Relaxed point defects in Na5Hf4Au3O12 (C2/m)

Each is one defect in a periodic cell, named by the atoms that it adds and removes. Nearby atoms may have rearranged, and its site needn't be the most stable one. Unless it was free, the lattice is the bulk crystal's, which may come from another functional.

Hf in place of one O atom (Au9Hf13Na15O35, charge +4), loosely relaxed in r2SCAN:
72
Lattice="0 -9.7798 0 8.4912 -4.8899 0.0372 0.0102 0 11.6475" pbc="T T T"
Na 8.389 -8.272 0.041
Na 8.458 -4.898 0.09
Na 2.779 -4.835 0.082
O 4.827 -11.621 1.599
O 7.267 -9.737 1.598
O 4.824 -7.826 1.627
O 7.674 -12.806 1.656
O 2.03 -6.696 1.661
O 7.7 -6.675 1.689
O 4.434 -4.842 1.669
O 1.993 -2.965 1.709
O 1.506 -9.739 1.787
Na 3.791 -9.73 2.514
Hf 6.572 -11.361 2.717
Hf 6.583 -8.11 2.71
Hf 0.92 -7.986 2.675
Hf 3.805 -6.455 2.792
Na 0.906 -4.833 2.833
Na 6.586 -4.83 2.79
Hf 3.796 -3.195 2.767
Hf 0.931 -1.664 2.767
O 5.555 -12.824 3.821
O 8.348 -11.501 3.813
O 5.79 -9.729 3.773
O 5.6 -6.616 3.816
O 2.963 -4.808 3.82
O 2.79 -11.346 3.888
O 2.751 -8.076 3.862
O 8.341 -7.965 3.859
Au 8.449 -14.609 5.263
Hf 2.558 -9.244 5.459
Au 5.743 -12.982 5.833
Au 8.493 -11.591 5.828
Au 5.475 -9.824 5.763
Au 6.027 -6.587 5.807
Au 2.433 -4.721 5.782
Au 0.033 -3.099 5.832
Au 2.988 -2.004 5.902
Au 3.553 -6.94 6.414
O 2.669 -8.603 7.322
O 5.362 -9.912 7.78
O 0.095 -6.831 7.799
O 5.919 -6.833 7.825
O 2.372 -4.895 7.819
O 5.777 -12.938 7.861
O 8.247 -4.97 7.91
O 0.164 -3.071 7.853
O 2.967 -1.979 7.906
Na 7.533 -9.839 8.553
Na 4.666 -4.995 8.647
Na 1.856 -9.892 8.908
Hf 4.826 -8.285 8.932
Hf 7.537 -13.173 8.951
Hf 4.742 -11.528 9.012
Hf 1.737 -6.533 8.975
Hf 7.598 -6.521 8.986
Hf 1.865 -3.3 9.042
O 3.581 -6.899 9.738
O 6.471 -11.689 10.079
O 4.021 -9.839 10.055
O 0.803 -7.99 10.061
O 6.429 -8.047 10.071
O 1.155 -4.998 10.127
O 6.807 -4.963 10.143
O 3.639 -3.135 10.125
O 0.813 -1.914 10.137
Na 2.815 -11.356 11.646
Na 8.337 -11.342 11.585
Na 5.722 -9.84 11.575
Na 2.822 -8.176 11.563
Na 5.688 -6.43 11.632
Na 5.621 -3.406 11.646

Hf in place of one O atom (Au9Hf13Na15O35, charge +6), loosely relaxed in r2SCAN:
72
Lattice="0 -9.7798 0 8.4912 -4.8899 0.0372 0.0102 0 11.6475" pbc="T T T"
Hf 4.16 -9.8 1.323
O 4.773 -11.621 1.538
O 2.031 -2.993 1.542
O 7.715 -12.623 1.608
O 2.074 -9.736 1.593
O 6.2 -9.371 1.641
O 2.154 -6.733 1.609
O 4.449 -4.935 1.683
O 7.7 -6.813 1.798
Hf 0.957 -8.057 2.715
Na 1.003 -4.852 2.684
Hf 3.719 -3.253 2.672
Hf 1.03 -1.611 2.73
Na 6.61 -4.907 2.814
Hf 6.601 -11.432 2.884
Hf 3.605 -6.288 2.988
Hf 6.803 -8.091 3.161
O 0.255 -9.722 3.632
O 5.548 -12.862 3.709
O 5.448 -6.776 3.689
O 8.438 -11.451 3.753
O 2.688 -7.911 3.845
O 0.156 -3.155 3.827
O 2.773 -1.826 3.807
O 2.893 -4.72 3.862
O 6.064 -9.823 4.094
Na 3.797 -9.736 4.471
Au 8.414 -4.881 5.707
Au 5.688 -13.002 5.75
Au 5.629 -6.677 5.786
Au 0.016 -6.568 5.778
Au 2.73 -7.757 5.906
Au 2.761 -4.842 5.894
Au 0.067 -3.19 5.856
Au 2.791 -1.964 5.864
Au 5.877 -9.823 6.185
O 8.189 -4.926 7.727
O 5.802 -13.015 7.767
O 0.159 -6.751 7.785
O 5.782 -6.694 7.822
O 2.996 -7.893 7.901
O 2.581 -4.888 7.892
O 0.128 -3.08 7.861
O 2.948 -1.919 7.868
Na 1.882 -9.793 8.127
O 5.274 -9.795 8.197
Na 7.573 -9.821 8.539
Hf 4.789 -11.688 8.789
Na 4.699 -4.929 8.753
Hf 7.615 -13.102 8.895
Hf 1.862 -6.504 8.922
Hf 7.594 -6.493 8.938
Hf 4.77 -7.956 8.963
Hf 1.847 -3.293 8.979
O 6.502 -11.711 9.956
O 0.823 -7.982 9.988
O 3.69 -3.088 10.047
O 0.821 -1.815 10.034
O 6.496 -7.828 10.077
O 3.654 -6.668 10.092
O 1.119 -4.909 10.115
O 6.895 -4.885 10.064
Na 6.355 -9.798 10.997
O 4.12 -9.603 11.114
Na 2.49 -8.034 11.414
Na 2.588 -1.691 11.378
Na 0.124 -9.755 11.482
Na 0.022 -6.523 11.47
Na 5.704 -6.294 11.606
Na 2.914 -4.924 11.589
Na 5.675 -3.342 11.554
Na 8.466 -8.067 11.657

Hf in place of one O atom (Au9Hf13Na15O35, charge -2), loosely relaxed in r2SCAN:
72
Lattice="0 -9.7798 0 8.4912 -4.8899 0.0372 0.0102 0 11.6475" pbc="T T T"
Na 2.785 -11.38 0.013
Na 5.535 -6.377 0.042
Na 2.831 -4.914 0.142
Na 5.551 -3.398 0.051
O 1.462 -9.756 1.392
O 7.565 -6.673 1.439
O 7.565 -12.806 1.469
O 7.309 -9.805 1.508
O 4.767 -7.833 1.612
O 1.984 -6.628 1.616
O 1.986 -3.117 1.648
O 4.795 -11.724 1.662
O 4.341 -4.87 1.804
Na 3.85 -9.762 2.187
Hf 0.834 -8.08 2.404
Na 6.452 -4.881 2.488
Hf 0.788 -1.732 2.465
Hf 6.554 -11.369 2.709
Hf 6.564 -8.16 2.714
Na 0.904 -4.888 2.832
Hf 3.739 -6.596 2.917
Hf 3.723 -3.218 2.922
O 2.656 -11.143 3.418
O 2.622 -8.341 3.435
O 5.826 -9.771 3.644
O 8.335 -7.968 3.601
O 8.375 -11.599 3.742
O 5.625 -12.92 3.801
O 5.633 -6.635 3.76
O 2.926 -4.914 3.905
Au 8.159 -4.758 4.609
Hf 2.326 -9.813 4.81
Au 0.176 -6.925 5.749
Au 5.875 -13.04 5.849
Au 3.483 -7.484 5.896
Au 6.069 -6.397 5.883
Au 2.677 -4.99 5.918
Au 3.31 -2.439 5.912
Au 4.651 -9.907 6.021
Au 0.704 -1.771 6.188
Na 7.626 -9.8 7.582
O 0.219 -6.881 7.818
O 5.839 -12.849 7.912
O 2.522 -4.929 7.94
O 5.831 -6.776 7.976
O 0.133 -3.089 8.078
O 5.532 -9.812 8.155
O 2.947 -8.048 8.212
O 8.272 -4.937 8.182
O 2.952 -1.845 8.241
Na 1.875 -9.825 8.888
Na 4.714 -4.914 8.859
Hf 7.555 -13.102 9.066
Hf 4.737 -11.437 9.13
Hf 4.751 -8.179 9.103
Hf 1.909 -6.58 9.094
Hf 7.556 -6.561 9.113
Hf 1.868 -3.276 9.152
O 6.467 -11.715 10.238
O 0.789 -7.923 10.196
O 3.684 -6.652 10.222
O 1.223 -4.941 10.247
O 6.705 -4.887 10.226
O 4.015 -9.816 10.303
O 6.434 -7.892 10.299
O 3.709 -3.182 10.274
O 0.83 -1.867 10.278
Na 5.854 -9.792 11.511
Na 8.358 -11.235 11.574
Na 8.358 -8.347 11.62
Na 2.82 -8.198 11.645
Na 8.421 -4.922 11.581

Hf in place of one O atom (Au9Hf13Na15O35, charge +3, atomic moments summing to 0.8 μB), loosely relaxed in r2SCAN:
72
Lattice="0 -9.7798 0 8.4912 -4.8899 0.0372 0.0102 0 11.6475" pbc="T T T"
Na 2.926 -11.332 0.034
Na 2.916 -8.182 0.146
Na 8.461 -4.913 0.088
O 4.839 -11.603 1.543
O 7.32 -9.794 1.52
O 4.487 -4.857 1.527
O 7.684 -12.833 1.637
O 4.817 -7.913 1.615
O 7.714 -6.749 1.557
O 2.016 -3.042 1.568
O 1.527 -9.793 1.769
O 2.109 -6.879 1.95
Na 6.579 -4.834 2.514
Hf 6.621 -8.168 2.639
Hf 6.58 -11.376 2.673
Hf 3.949 -6.382 2.721
Hf 3.795 -3.176 2.708
Hf 0.939 -1.762 2.669
Hf 0.851 -8.146 2.807
Na 1.002 -4.949 2.92
Na 3.693 -9.7 3.125
O 5.746 -6.584 3.679
O 5.536 -12.817 3.764
O 8.302 -11.547 3.847
O 5.898 -9.754 3.758
O 8.376 -8.072 3.761
O 3.12 -4.792 3.782
O 2.689 -1.852 3.836
O 1.915 -8.785 4.46
Au 7.963 -5.103 4.908
Au 3.497 -7.472 5.374
Au 5.677 -12.928 5.799
Au 5.667 -9.77 5.78
Au 5.881 -6.583 5.778
Au 2.803 -4.78 5.807
Au 0.025 -3.192 5.761
Au 8.459 -11.537 5.859
Au 2.799 -1.736 5.874
Hf 1.473 -9.042 6.4
O 5.842 -12.854 7.838
O 5.41 -9.804 7.802
O 0.104 -9.717 7.817
O 2.711 -8.227 7.837
O 0.18 -6.793 7.814
O 5.838 -6.734 7.83
O 2.549 -4.925 7.836
O 0.173 -3.06 7.791
O 2.916 -1.753 7.889
Na 7.564 -9.794 8.639
Na 4.721 -4.911 8.594
Hf 4.756 -11.43 8.922
Hf 4.757 -8.185 8.898
Hf 7.604 -6.537 8.903
Hf 1.898 -3.278 8.938
Hf 7.572 -13.059 8.989
Hf 1.892 -6.539 8.996
Na 1.926 -9.828 9.331
O 6.507 -11.634 10.046
O 6.498 -7.962 9.984
O 3.674 -6.778 9.976
O 6.887 -4.92 10.016
O 3.67 -3.056 10.024
O 4.083 -9.788 10.072
O 0.803 -7.906 10.122
O 1.194 -4.917 10.074
O 0.806 -1.903 10.059
Na 5.644 -6.464 11.534
Na 8.379 -11.297 11.623
Na 5.693 -9.809 11.611
Na 8.455 -8.293 11.602
Na 2.863 -4.757 11.601
Na 5.61 -3.352 11.571

Hf in place of one O atom (Au9Hf13Na15O35, charge +5, atomic moments summing to 0.5 μB), loosely relaxed in r2SCAN:
72
Lattice="0 -9.7798 0 8.4912 -4.8899 0.0372 0.0102 0 11.6475" pbc="T T T"
Na 5.751 -6.31 0.027
Hf 4.267 -9.686 1.219
O 4.743 -11.577 1.543
O 2.009 -3.029 1.537
O 7.704 -12.68 1.634
O 2.218 -9.736 1.607
O 6.485 -9.578 1.551
O 2.048 -6.689 1.61
O 4.469 -4.911 1.618
O 7.686 -6.765 1.729
Hf 3.73 -3.265 2.666
Hf 1.019 -1.64 2.702
Hf 6.572 -11.397 2.816
Hf 0.941 -8.009 2.763
Hf 3.685 -6.385 2.843
Na 6.623 -4.88 2.88
Hf 6.713 -8.09 3.017
Na 1.037 -4.85 2.955
O 0.317 -9.736 3.628
O 5.521 -12.827 3.701
O 8.367 -11.452 3.777
O 5.486 -6.725 3.759
O 3.052 -4.807 3.842
O 0.026 -3.11 3.794
O 2.701 -1.914 3.831
O 2.615 -7.76 3.93
O 5.934 -9.776 4.012
Na 3.616 -9.71 4.305
Au 5.684 -13.003 5.734
Au 8.444 -4.888 5.713
Au 8.476 -11.467 5.836
Au 0.028 -3.156 5.837
Au 5.645 -6.682 5.853
Au 2.823 -4.863 5.882
Au 2.799 -1.963 5.866
Au 2.76 -7.785 5.976
Au 5.698 -9.795 6.103
O 8.177 -4.931 7.737
O 5.812 -13.039 7.757
O 0.154 -6.763 7.802
O 0.138 -3.058 7.846
O 5.764 -6.772 7.899
O 2.561 -4.888 7.883
O 2.939 -1.911 7.867
O 3.012 -7.929 7.974
Na 1.868 -9.803 8.128
O 5.255 -9.799 8.166
Na 7.549 -9.804 8.412
Hf 4.789 -11.697 8.747
Na 4.694 -4.963 8.743
Hf 7.617 -13.113 8.92
Hf 1.863 -6.501 8.93
Hf 7.58 -6.509 8.945
Hf 1.844 -3.285 8.979
Hf 4.744 -8.021 9.109
O 6.47 -11.745 9.938
O 0.809 -7.963 10.026
O 3.687 -3.075 10.034
O 0.829 -1.817 10.049
O 6.532 -7.839 10.121
O 3.634 -6.627 10.118
O 1.106 -4.901 10.107
O 6.897 -4.898 10.082
Na 6.479 -9.849 10.94
O 4.211 -9.452 10.983
Na 2.623 -1.68 11.408
Na 0.105 -9.761 11.526
Na 2.474 -7.996 11.462
Na 0.097 -6.494 11.584
Na 2.89 -4.896 11.591
Na 5.648 -3.358 11.558
Na 0.011 -3.229 11.636

Hf in place of one O atom (Au9Hf13Na15O35, charge -1, atomic moments summing to 0.7 μB), loosely relaxed in r2SCAN:
72
Lattice="0 -9.7798 0 8.4912 -4.8899 0.0372 0.0102 0 11.6475" pbc="T T T"
Na 5.553 -6.386 0.041
Na 5.571 -3.405 0.031
Na 2.836 -4.915 0.14
O 1.425 -9.777 1.446
O 7.561 -12.836 1.492
O 7.305 -9.809 1.516
O 7.558 -6.687 1.472
O 4.796 -11.739 1.648
O 4.764 -7.821 1.643
O 1.969 -6.653 1.632
O 1.97 -3.131 1.642
O 4.347 -4.894 1.821
Na 3.842 -9.772 2.162
Hf 0.826 -8.078 2.428
Hf 0.788 -1.769 2.483
Na 6.468 -4.904 2.552
Hf 6.545 -11.377 2.702
Hf 6.555 -8.187 2.72
Na 0.891 -4.903 2.83
Hf 3.729 -6.596 2.94
Hf 3.73 -3.227 2.901
O 2.667 -11.16 3.416
O 2.616 -8.376 3.46
O 8.321 -7.989 3.633
O 5.806 -9.792 3.651
O 5.613 -12.922 3.799
O 8.361 -11.621 3.751
O 5.62 -6.664 3.818
O 2.909 -4.894 3.897
Hf 2.328 -9.84 4.806
Au 8.124 -4.754 4.793
Au 5.885 -13.002 5.835
Au 0.205 -6.899 5.758
Au 3.302 -7.444 5.922
Au 5.921 -6.569 5.882
Au 2.662 -4.882 5.909
Au 3.383 -2.376 5.938
Au 4.623 -9.759 6.037
Au 0.744 -1.953 6.067
Na 7.637 -9.793 7.647
O 0.238 -6.86 7.821
O 5.852 -12.827 7.888
O 5.847 -6.779 7.93
O 2.526 -4.904 7.932
O 0.174 -3.053 8.019
O 5.527 -9.801 8.137
O 8.28 -4.926 8.1
O 2.959 -8.029 8.201
O 2.961 -1.816 8.235
Na 4.728 -4.903 8.846
Na 1.877 -9.806 8.899
Hf 7.576 -13.098 9.039
Hf 4.752 -11.429 9.125
Hf 4.758 -8.174 9.111
Hf 1.917 -6.56 9.101
Hf 7.581 -6.541 9.076
Hf 1.886 -3.258 9.147
O 6.486 -11.716 10.218
O 0.805 -7.929 10.182
O 3.697 -6.641 10.219
O 1.224 -4.925 10.241
O 6.739 -4.889 10.183
O 4.033 -9.801 10.301
O 6.456 -7.874 10.261
O 3.719 -3.174 10.259
O 0.828 -1.851 10.256
Na 5.895 -9.796 11.478
Na 8.363 -11.253 11.573
Na 8.361 -8.335 11.604
Na 2.82 -8.191 11.642
Na 8.412 -4.922 11.598
Na 2.798 -11.383 11.655

Hf in place of one O atom (Au9Hf13Na15O35, charge -3, atomic moments summing to 0.8 μB), loosely relaxed in r2SCAN:
72
Lattice="0 -9.7798 0 8.4912 -4.8899 0.0372 0.0102 0 11.6475" pbc="T T T"
Na 2.737 -1.625 0.027
Na 2.786 -4.918 0.079
Na 5.531 -3.434 0.067
O 1.458 -9.724 1.427
O 7.597 -6.632 1.441
O 7.569 -12.816 1.48
O 7.337 -9.797 1.474
O 4.733 -7.873 1.451
O 4.753 -11.681 1.557
O 1.931 -6.615 1.551
O 4.347 -4.83 1.68
O 1.945 -3.087 1.666
Na 3.79 -9.74 2.092
Hf 0.824 -8.049 2.432
Na 6.449 -4.859 2.548
Hf 0.774 -1.7 2.532
Hf 6.509 -11.342 2.642
Hf 6.528 -8.131 2.654
Hf 3.77 -6.568 2.752
Na 0.892 -4.864 2.855
Hf 3.729 -3.212 2.854
O 2.708 -11.103 3.421
O 5.741 -9.744 3.53
O 2.666 -8.243 3.466
O 8.284 -7.95 3.607
O 5.559 -6.651 3.574
O 5.566 -12.856 3.675
O 8.322 -11.553 3.739
O 2.976 -4.954 3.851
Au 8.267 -14.492 4.584
Hf 2.485 -9.75 4.804
Au 0.058 -6.87 5.749
Au 5.856 -13.062 5.862
Au 3.995 -7.571 5.891
Au 2.788 -5.131 5.886
Au 3.29 -2.536 5.879
Au 4.787 -10.125 6.047
Au 6.444 -5.927 6.106
Au 0.79 -1.714 6.184
Na 7.604 -9.828 7.795
O 0.172 -6.912 7.807
O 2.522 -4.981 7.908
O 0.121 -3.073 8.044
O 5.785 -12.837 8.059
O 5.759 -6.832 8.098
O 2.918 -8.1 8.221
O 2.957 -1.865 8.248
O 5.504 -9.844 8.252
O 8.294 -4.948 8.257
Na 4.682 -4.933 8.854
Na 1.87 -9.863 8.96
Hf 7.516 -13.119 9.112
Hf 1.892 -6.622 9.059
Hf 7.516 -6.593 9.121
Hf 1.85 -3.296 9.118
Hf 4.713 -11.467 9.21
Hf 4.709 -8.207 9.155
O 0.773 -7.925 10.209
O 3.636 -6.658 10.226
O 1.178 -4.957 10.192
O 6.466 -11.715 10.318
O 6.445 -7.935 10.342
O 6.684 -4.911 10.254
O 3.656 -3.219 10.3
O 0.821 -1.906 10.275
O 3.947 -9.84 10.374
Na 5.812 -9.79 11.545
Na 8.372 -11.235 11.584
Na 8.366 -8.348 11.635
Na 2.761 -8.206 11.629
Na 8.415 -4.939 11.608
Na 5.542 -6.359 11.652

Hf in place of one Na atom (Au9Hf13Na14O36, charge +3), loosely relaxed in r2SCAN:
72
Lattice="0 -9.7798 0 8.4912 -4.8899 0.0372 0.0102 0 11.6475" pbc="T T T"
Na 5.627 -9.691 0.024
Na 8.482 -8.165 0.04
Na 8.486 -5.028 0.043
Na 2.859 -4.794 0.015
Na 5.622 -3.403 0.033
Na 2.866 -11.279 0.076
O 7.728 -12.699 1.395
O 7.477 -9.945 1.352
O 1.746 -6.661 1.357
O 4.838 -11.64 1.621
O 1.637 -9.788 1.575
O 4.828 -7.932 1.564
O 7.668 -6.729 1.604
O 4.458 -4.886 1.581
O 2.016 -3.044 1.617
Hf 6.549 -11.435 2.747
Hf 0.935 -8.184 2.682
Hf 6.586 -8.078 2.689
Hf 3.792 -6.493 2.666
Hf 3.746 -3.254 2.741
Hf 0.942 -1.649 2.714
Na 3.773 -9.769 3.047
Na 0.921 -4.908 3.146
Na 6.58 -4.901 3.187
O 5.982 -9.763 3.717
O 2.658 -7.876 3.69
O 5.533 -12.823 3.846
O 8.307 -11.702 3.8
O 0.239 -9.768 3.781
O 8.307 -7.934 3.819
O 5.494 -6.745 3.768
O 3.107 -4.922 3.832
O 2.688 -1.838 3.828
Au 0.01 -9.778 5.826
Au 5.696 -9.785 5.798
Au 2.805 -7.977 5.774
Au 0.014 -6.736 5.821
Au 5.656 -6.667 5.826
Au 5.689 -12.855 5.911
Au 8.487 -8.009 5.861
Au 2.803 -4.897 5.878
Au 2.849 -1.778 5.857
O 5.387 -9.815 7.844
O 2.971 -7.937 7.839
O 0.196 -6.813 7.881
O 5.817 -6.728 7.854
O 8.267 -4.881 7.908
O 0.189 -3.044 7.866
O 2.985 -1.86 7.913
O 5.848 -12.756 8.002
O 2.519 -4.874 7.958
Na 1.919 -9.789 8.501
Na 7.573 -9.804 8.525
Na 4.73 -4.877 8.629
Hf 4.762 -8.144 8.942
Hf 1.955 -6.546 8.934
Hf 7.575 -13.074 9.003
Hf 4.677 -11.384 8.992
Hf 7.555 -6.539 8.974
Hf 1.901 -3.205 9.009
O 4.043 -9.779 10.095
O 6.487 -7.937 10.07
O 3.668 -6.75 10.055
O 6.862 -4.894 10.11
O 3.668 -3.042 10.117
O 0.826 -1.843 10.086
O 0.789 -7.814 10.283
O 1.034 -5.041 10.32
O 6.793 -11.549 10.35
Na 2.877 -8.296 11.64
Na 5.63 -6.388 11.608
Hf 8.497 -11.308 11.675

Hf in place of one Au atom (Au8Hf13Na15O36, charge +3), loosely relaxed in r2SCAN:
72
Lattice="0 -9.7798 0 8.4912 -4.8899 0.0372 0.0102 0 11.6475" pbc="T T T"
Na 2.883 -11.312 0.032
Na 2.887 -8.245 0.035
Na 2.784 -4.889 0.028
Na 8.445 -4.889 0.037
O 7.663 -12.849 1.619
O 4.825 -11.623 1.602
O 1.62 -9.779 1.604
O 7.312 -9.78 1.613
O 4.827 -7.932 1.609
O 1.995 -6.736 1.611
O 7.661 -6.71 1.61
O 4.462 -4.89 1.595
O 1.993 -3.042 1.604
Hf 0.935 -8.119 2.636
Hf 0.93 -1.661 2.631
Hf 6.575 -11.416 2.703
Hf 6.58 -8.143 2.702
Hf 3.772 -6.51 2.72
Hf 3.772 -3.268 2.714
Na 3.78 -9.782 2.925
Na 0.913 -4.891 3.025
Na 6.612 -4.888 2.992
O 5.5 -12.823 3.822
O 5.935 -9.777 3.826
O 2.685 -7.963 3.83
O 8.331 -7.874 3.842
O 5.51 -6.725 3.824
O 3.076 -4.887 3.826
O 2.674 -1.826 3.826
O 8.328 -11.692 3.851
O 0.285 -9.777 3.988
Au 5.602 -12.893 5.843
Au 8.469 -11.768 5.848
Au 5.696 -9.788 5.836
Au 2.859 -8.052 5.84
Au 8.474 -7.811 5.842
Au 5.629 -6.645 5.84
Au 2.822 -4.892 5.836
Au 2.83 -1.753 5.841
Hf 0.699 -9.771 5.89
O 8.336 -4.887 7.697
O 5.409 -9.78 7.845
O 0.145 -6.779 7.804
O 2.545 -4.893 7.841
O 0.145 -3.004 7.805
O 5.786 -12.834 7.86
O 2.929 -8.006 7.851
O 5.784 -6.715 7.855
O 2.923 -1.776 7.853
Na 7.564 -9.781 8.675
Na 4.703 -4.886 8.695
Hf 7.535 -13.013 8.983
Hf 4.724 -11.406 8.951
Hf 4.731 -8.152 8.951
Hf 1.885 -6.524 8.967
Hf 7.536 -6.544 8.976
Hf 1.886 -3.258 8.965
Na 1.906 -9.779 9.056
O 3.639 -6.745 10.036
O 6.861 -4.889 10.02
O 3.639 -3.036 10.039
O 0.798 -1.839 10.048
O 6.493 -11.622 10.058
O 4.031 -9.777 10.091
O 0.798 -7.94 10.054
O 6.497 -7.934 10.054
O 1.158 -4.891 10.056
Na 5.695 -9.786 11.646
Na 8.47 -11.297 11.667
Na 8.467 -8.264 11.658
Na 5.646 -6.41 11.657
Na 5.638 -3.37 11.653

Hf in place of one Au atom (Au8Hf13Na15O36, charge +2, atomic moments summing to 0.7 μB), loosely relaxed in r2SCAN:
72
Lattice="0 -9.7798 0 8.4912 -4.8899 0.0372 0.0102 0 11.6475" pbc="T T T"
Na 2.882 -11.315 0.03
Na 2.884 -8.251 0.028
Na 2.8 -4.891 0.022
O 7.666 -12.846 1.599
O 4.834 -11.622 1.597
O 1.636 -9.781 1.573
O 7.316 -9.78 1.602
O 4.834 -7.937 1.607
O 2.004 -6.733 1.59
O 7.667 -6.719 1.598
O 4.471 -4.895 1.589
O 1.999 -3.058 1.584
Hf 0.94 -8.124 2.624
Hf 0.947 -1.66 2.628
Hf 6.586 -11.417 2.702
Hf 6.593 -8.145 2.701
Hf 3.773 -6.513 2.715
Hf 3.774 -3.262 2.715
Na 3.783 -9.781 2.935
Na 0.922 -4.888 3.022
Na 6.613 -4.891 2.972
O 5.522 -12.833 3.81
O 8.347 -11.669 3.822
O 5.936 -9.779 3.818
O 2.683 -7.956 3.807
O 8.344 -7.883 3.831
O 5.521 -6.726 3.817
O 3.083 -4.89 3.819
O 2.691 -1.831 3.783
O 0.273 -9.779 3.905
Au 5.633 -12.917 5.841
Au 8.458 -11.728 5.849
Au 5.68 -9.786 5.836
Au 2.797 -8.088 5.839
Au 8.48 -7.823 5.848
Au 5.651 -6.631 5.842
Au 2.824 -4.88 5.839
Au 2.768 -1.665 5.842
Hf 0.483 -9.701 5.865
O 0.134 -6.755 7.833
O 8.321 -4.894 7.77
O 0.137 -3.022 7.83
O 5.792 -12.842 7.872
O 5.403 -9.784 7.854
O 2.934 -7.989 7.868
O 5.791 -6.718 7.866
O 2.555 -4.894 7.854
O 2.944 -1.805 7.89
Na 7.555 -9.78 8.686
Na 4.707 -4.891 8.706
Hf 7.539 -13.018 8.997
Hf 4.718 -11.417 8.957
Na 1.909 -9.787 9.016
Hf 4.726 -8.154 8.957
Hf 1.884 -6.525 8.967
Hf 7.543 -6.544 8.995
Hf 1.895 -3.254 8.966
O 6.495 -11.624 10.074
O 4.027 -9.78 10.098
O 0.808 -7.949 10.063
O 6.492 -7.939 10.069
O 3.647 -6.741 10.051
O 1.164 -4.894 10.07
O 6.851 -4.891 10.053
O 3.652 -3.053 10.066
O 0.805 -1.838 10.063
Na 5.691 -9.788 11.649
Na 8.48 -11.291 11.664
Na 8.48 -8.275 11.66
Na 5.65 -6.412 11.662
Na 8.466 -4.892 11.683
Na 5.645 -3.373 11.659

Au in place of one O atom (Au10Hf12Na15O35, charge +1), loosely relaxed in r2SCAN:
72
Lattice="0 -9.7798 0 8.4912 -4.8899 0.0372 0.0102 0 11.6475" pbc="T T T"
Na 8.475 -4.887 0.082
O 4.572 -4.902 1.529
O 4.918 -11.621 1.564
O 7.364 -9.788 1.582
O 4.913 -7.954 1.575
O 2.062 -6.717 1.563
O 7.74 -6.706 1.646
O 2.064 -3.08 1.551
O 7.738 -12.865 1.659
O 1.623 -9.784 1.696
Hf 3.881 -3.279 2.641
Hf 1.031 -1.76 2.646
Hf 6.656 -11.401 2.708
Hf 6.661 -8.167 2.704
Hf 1.034 -8.033 2.661
Hf 3.885 -6.518 2.667
Na 3.832 -9.784 2.986
Na 6.668 -4.89 2.97
Na 1.046 -4.9 3.059
O 5.546 -12.77 3.814
O 8.42 -11.594 3.818
O 5.976 -9.78 3.823
O 8.425 -7.979 3.81
O 2.805 -7.858 3.778
O 5.577 -6.781 3.808
O 3.214 -4.892 3.785
O 2.817 -1.934 3.761
Au 1.166 -9.833 4.874
Au 7.349 -4.777 5.742
Au 2.907 -7.893 5.838
Au 0.028 -6.687 5.832
Au 2.881 -4.898 5.82
Au 0.038 -3.098 5.822
Au 2.942 -1.881 5.817
Au 5.519 -12.716 5.866
Au 5.664 -9.765 5.855
Au 5.644 -6.821 5.862
O 2.562 -4.891 7.847
O 5.785 -12.796 7.889
O 5.369 -9.776 7.879
O 2.983 -7.909 7.869
O 5.805 -6.76 7.895
O 0.133 -6.749 7.864
O 0.139 -3.021 7.856
O 2.983 -1.862 7.853
O 8.251 -4.887 8.012
Na 1.901 -9.777 8.576
Na 7.54 -9.775 8.645
Na 4.718 -4.891 8.683
Hf 7.571 -13.062 9.014
Hf 4.726 -11.407 9.018
Hf 4.733 -8.141 9.018
Hf 1.883 -6.52 8.968
Hf 7.573 -6.491 9.016
Hf 1.885 -3.256 8.961
O 6.47 -11.607 10.115
O 3.991 -9.775 10.121
O 6.475 -7.951 10.122
O 0.822 -7.926 10.098
O 3.643 -6.72 10.091
O 1.177 -4.886 10.077
O 3.643 -3.053 10.084
O 0.829 -1.852 10.095
O 6.791 -4.887 10.172
Na 2.818 -11.297 11.601
Na 8.47 -11.28 11.639
Na 2.824 -8.267 11.609
Na 8.466 -8.285 11.63
Na 5.677 -6.398 11.638
Na 2.871 -4.897 11.61
Na 5.675 -3.386 11.624
Na 5.691 -9.783 11.665
